Relaxed crystal structures

La3ZrN4 (P63/mmc), relaxed in r2SCAN:
{"group": "P6_3/mmc", "cell": {"a": 3.505, "c": 24.497}, "sites": [["La", "2c", "1/3", "2/3", 0.25], ["La", "4f", "1/3", "2/3", 0.1186], ["Zr", "2a", 0, 0, 0], ["N", "4e", 0, 0, 0.183], ["N", "4f", "1/3", "2/3", 0.549]]}

La3ZrN4 (P2/c), relaxed in r2SCAN:
{"group": "P2/c", "cell": {"a": 6.246, "b": 7.248, "c": 6.193, "beta": 109.16}, "sites": [["Zr", "2e", 0, 0.1298, 0.25], ["La", "2e", 0, 0.6309, 0.25], ["La", "2f", 0.5, 0.8803, 0.25], ["La", "2f", 0.5, 0.3696, 0.25], ["N", "4g", 0.2215, 0.1144, 0.0106], ["N", "4g", 0.2269, 0.3411, 0.4683]]}

La3ZrN4 (C2/m), relaxed in r2SCAN:
{"group": "C2/m", "cell": {"a": 12.023, "b": 3.555, "c": 6.301, "beta": 101.01}, "sites": [["Zr", "2a", 0, 0, 0], ["La", "2d", 0, 0.5, 0.5], ["La", "4i", 0.2543, 0, 0.7586], ["N", "4i", 0.1157, 0, 0.3334], ["N", "4i", 0.3918, 0, 0.1045]]}

La3ZrN4 (R-3m), relaxed in r2SCAN:
{"group": "R-3m", "cell": {"a": 3.553, "c": 36.258}, "sites": [["Zr", "3a", 0, 0, 0], ["La", "3b", 0, 0, 0.5], ["La", "6c", 0, 0, 0.2527], ["N", "6c", 0, 0, 0.3657], ["N", "6c", 0, 0, 0.122]]}

La3ZrN4 (C2/c), relaxed in r2SCAN:
{"group": "C2/c", "cell": {"a": 7.217, "b": 14.441, "c": 6.176, "beta": 124.71}, "sites": [["Zr", "4e", 0, 0.0627, 0.25], ["La", "4e", 0, 0.3112, 0.25], ["La", "4e", 0, 0.5595, 0.25], ["La", "4e", 0, 0.8186, 0.25], ["N", "8f", 0.7845, 0.0556, 0.7846], ["N", "8f", 0.7776, 0.1712, 0.2471]]}

La3ZrN4 (I41/acd), relaxed in r2SCAN:
{"group": "I4_1/acd", "origin": 2, "cell": {"a": 14.424, "c": 10.178}, "sites": [["Zr", "16e", 0.1263, 0, 0.25], ["La", "16e", 0.3738, 0, 0.25], ["La", "32g", 0.1285, 0.2464, 0.2491], ["N", "32g", 0.0167, 0.1118, 0.2513], ["N", "32g", 0.2427, 0.1159, 0.2331]]}

La3ZrN4 (I-43m), relaxed in r2SCAN:
{"group": "I-43m", "cell": {"a": 10.193}, "sites": [["Zr", "8c", 0.1222, 0.1222, 0.1222], ["La", "24g", 0.3745, 0.3745, 0.1315], ["N", "8c", 0.8886, 0.8886, 0.8886], ["N", "24g", 0.1215, 0.1215, 0.3462]]}

La3ZrN4 (P-1), relaxed in r2SCAN:
{"group": "P-1", "cell": {"a": 5.27, "b": 6.27, "c": 10.121, "alpha": 114.65, "beta": 90.29, "gamma": 65.24}, "sites": [["Zr", "2i", 0.9178, 0.2415, 0.1827], ["La", "2i", 0.3711, 0.2584, 0.4418], ["La", "2i", 0.8766, 0.2501, 0.6914], ["La", "2i", 0.3753, 0.2536, 0.9379], ["N", "2i", 0.3087, 0.2422, 0.1844], ["N", "2i", 0.8773, 0.2446, 0.4094], ["N", "2i", 0.8943, 0.2134, 0.9443], ["N", "2i", 0.6584, 0.6892, 0.2948]]}

La3ZrN4 (P-1), relaxed in r2SCAN:
{"group": "P-1", "cell": {"a": 7.232, "b": 8.042, "c": 10.814, "alpha": 108.02, "beta": 90.56, "gamma": 63.3}, "sites": [["Zr", "2i", 0.7863, 0.185, 0.1243], ["Zr", "2i", 0.8473, 0.5602, 0.3744], ["La", "2i", 0.2807, 0.1844, 0.1253], ["La", "2i", 0.5371, 0.6806, 0.1269], ["La", "2i", 0.0318, 0.6899, 0.1232], ["La", "2i", 0.351, 0.5537, 0.3748], ["La", "2i", 0.5968, 0.0602, 0.3753], ["La", "2i", 0.0911, 0.0722, 0.375], ["N", "2i", 0.6798, 0.9617, 0.1251], ["N", "2i", 0.4522, 0.4112, 0.1245], ["N", "2i", 0.1365, 0.9413, 0.1071], ["N", "2i", 0.8979, 0.428, 0.1429], ["N", "2i", 0.743, 0.3123, 0.3556], ["N", "2i", 0.9586, 0.7828, 0.3735], ["N", "2i", 0.5152, 0.7821, 0.3768], ["N", "2i", 0.1898, 0.3348, 0.3939]]}

La3ZrN4 (C2/m), relaxed in r2SCAN:
{"group": "C2/m", "cell": {"a": 12.284, "b": 3.652, "c": 12.534, "beta": 104.44}, "sites": [["La", "4i", 0.0958, 0, 0.6599], ["La", "4i", 0.1395, 0, 0.1907], ["La", "4i", 0.382, 0, 0.072], ["Zr", "4i", 0.3546, 0, 0.5707], ["N", "2a", 0, 0, 0], ["N", "2d", 0, 0.5, 0.5], ["N", "4i", 0.2312, 0, 0.8561], ["N", "4i", 0.2344, 0, 0.4001], ["N", "4i", 0.4768, 0, 0.7317]]}
